Relaxed structures: Nb8CuNi3Al12

In Nb8CuNi3Al12, every Al atom was replaced by Ga, Ag, In or Pt. Each began in the structure of Nb8CuNi3Al12, and the atoms and the lattice relaxed within its symmetry.

Nb8CuNi3Al12 (R-3m), relaxed in BEEF-vdW (VASP):
{"group": "R-3m", "cell": {"a": 10.279, "c": 11.906}, "sites": [["Al", "18f", 0, 0.25, 0], ["Al", "18h", 0.0838, 0.1676, 0.6695], ["Cu", "3b", 0, 0, 0.5], ["Nb", "6c", 0, 0, 0.1215], ["Nb", "18h", 0.0006, 0.5003, 0.8787], ["Ni", "9d", 0, 0.5, 0.5]]}

Nb8CuNi3Ga12 (R-3m), relaxed in PBEsol (VASP):
{"group": "R-3m", "cell": {"a": 10.089, "c": 11.757}, "sites": [["Cu", "3b", 0, 0, 0.5], ["Ga", "18f", 0, 0.2498, 0], ["Ga", "18h", 0.0838, 0.1676, 0.6689], ["Nb", "6c", 0, 0, 0.1222], ["Nb", "18h", 0.0006, 0.5003, 0.878], ["Ni", "9d", 0, 0.5, 0.5]]}

Nb8CuNi3Ga12 (R-3m), relaxed in BEEF-vdW (VASP):
{"group": "R-3m", "cell": {"a": 10.243, "c": 11.925}, "sites": [["Cu", "3b", 0, 0, 0.5], ["Ga", "18f", 0, 0.2498, 0], ["Ga", "18h", 0.0838, 0.1676, 0.6692], ["Nb", "6c", 0, 0, 0.1221], ["Nb", "18h", 0.0006, 0.5003, 0.8781], ["Ni", "9d", 0, 0.5, 0.5]]}

Nb8CuNi3Ag12 (R-3m), spin-polarized, unstable to distortion according to a learned potential, relaxed in PBEsol (VASP):
{"group": "R-3m", "cell": {"a": 10.492, "c": 12.206}, "sites": [["Ag", "18f", 0, 0.2497, 0], ["Ag", "18h", 0.084, 0.1681, 0.6616], ["Cu", "3b", 0, 0, 0.5], ["Nb", "6c", 0, 0, 0.1271], ["Nb", "18h", 0.0178, 0.5089, 0.8787], ["Ni", "9d", 0, 0.5, 0.5]]}

Nb8CuNi3Ag12 (R-3m), spin-polarized, unstable to distortion according to a learned potential, relaxed in BEEF-vdW (VASP) (doubtful):
{"group": "R-3m", "cell": {"a": 10.768, "c": 12.429}, "sites": [["Ag", "18f", 0, 0.2492, 0], ["Ag", "18h", 0.0841, 0.1683, 0.661], ["Cu", "3b", 0, 0, 0.5], ["Nb", "6c", 0, 0, 0.1276], ["Nb", "18h", 0.0181, 0.509, 0.8808], ["Ni", "9d", 0, 0.5, 0.5]]}

Nb8CuNi3In12 (R-3m), relaxed in PBEsol (VASP):
{"group": "R-3m", "cell": {"a": 11.091, "c": 12.092}, "sites": [["Cu", "3b", 0, 0, 0.5], ["In", "18f", 0, 0.2499, 0], ["In", "18h", 0.0836, 0.1671, 0.6688], ["Nb", "6c", 0, 0, 0.1166], ["Nb", "18h", 0.001, 0.5005, 0.8834], ["Ni", "9d", 0, 0.5, 0.5]]}

Nb8CuNi3In12 (R-3m), relaxed in BEEF-vdW (VASP):
{"group": "R-3m", "cell": {"a": 11.321, "c": 12.272}, "sites": [["Cu", "3b", 0, 0, 0.5], ["In", "18f", 0, 0.25, 0], ["In", "18h", 0.0836, 0.1672, 0.6691], ["Nb", "6c", 0, 0, 0.1154], ["Nb", "18h", 0.001, 0.5005, 0.8844], ["Ni", "9d", 0, 0.5, 0.5]]}

Nb8CuNi3Pt12 (R-3m), unstable to distortion according to a learned potential, relaxed in PBEsol (VASP):
{"group": "R-3m", "cell": {"a": 10.363, "c": 11.834}, "sites": [["Cu", "3b", 0, 0, 0.5], ["Nb", "6c", 0, 0, 0.1218], ["Nb", "18h", 0.005, 0.5025, 0.8774], ["Ni", "9d", 0, 0.5, 0.5], ["Pt", "18f", 0, 0.25, 0], ["Pt", "18h", 0.0836, 0.1671, 0.6674]]}

Nb8CuNi3Pt12 (R-3m), unstable to distortion according to a learned potential, relaxed in BEEF-vdW (VASP):
{"group": "R-3m", "cell": {"a": 10.526, "c": 12.018}, "sites": [["Cu", "3b", 0, 0, 0.5], ["Nb", "6c", 0, 0, 0.1214], ["Nb", "18h", 0.0062, 0.5031, 0.8776], ["Ni", "9d", 0, 0.5, 0.5], ["Pt", "18f", 0, 0.25, 0], ["Pt", "18h", 0.0836, 0.1671, 0.6673]]}

Nb8CuNi3Ga12 (R-3m), held on the lattice of Nb8CuNi3Al12, relaxed in r2SCAN (VASP):
{"group": "R-3m", "cell": {"a": 10.222, "c": 11.826}, "sites": [["Cu", "3b", 0, 0, 0.5], ["Ga", "18f", 0, 0.2498, 0], ["Ga", "18h", 0.0838, 0.1677, 0.6692], ["Nb", "6c", 0, 0, 0.1221], ["Nb", "18h", 0.0007, 0.5003, 0.8781], ["Ni", "9d", 0, 0.5, 0.5]]}

Nb8CuNi3Ga12 (R-3m), held on the lattice of Nb8CuNi3Al12, relaxed in PBEsol (VASP):
{"group": "R-3m", "cell": {"a": 10.194, "c": 11.761}, "sites": [["Cu", "3b", 0, 0, 0.5], ["Ga", "18f", 0, 0.2498, 0], ["Ga", "18h", 0.0838, 0.1676, 0.669], ["Nb", "6c", 0, 0, 0.1221], ["Nb", "18h", 0.0007, 0.5004, 0.8782], ["Ni", "9d", 0, 0.5, 0.5]]}

Nb8CuNi3Ga12 (R-3m), held on the lattice of Nb8CuNi3Al12, relaxed in BEEF-vdW (VASP):
{"group": "R-3m", "cell": {"a": 10.279, "c": 11.906}, "sites": [["Cu", "3b", 0, 0, 0.5], ["Ga", "18f", 0, 0.2498, 0], ["Ga", "18h", 0.0838, 0.1676, 0.6692], ["Nb", "6c", 0, 0, 0.1221], ["Nb", "18h", 0.0007, 0.5003, 0.8781], ["Ni", "9d", 0, 0.5, 0.5]]}
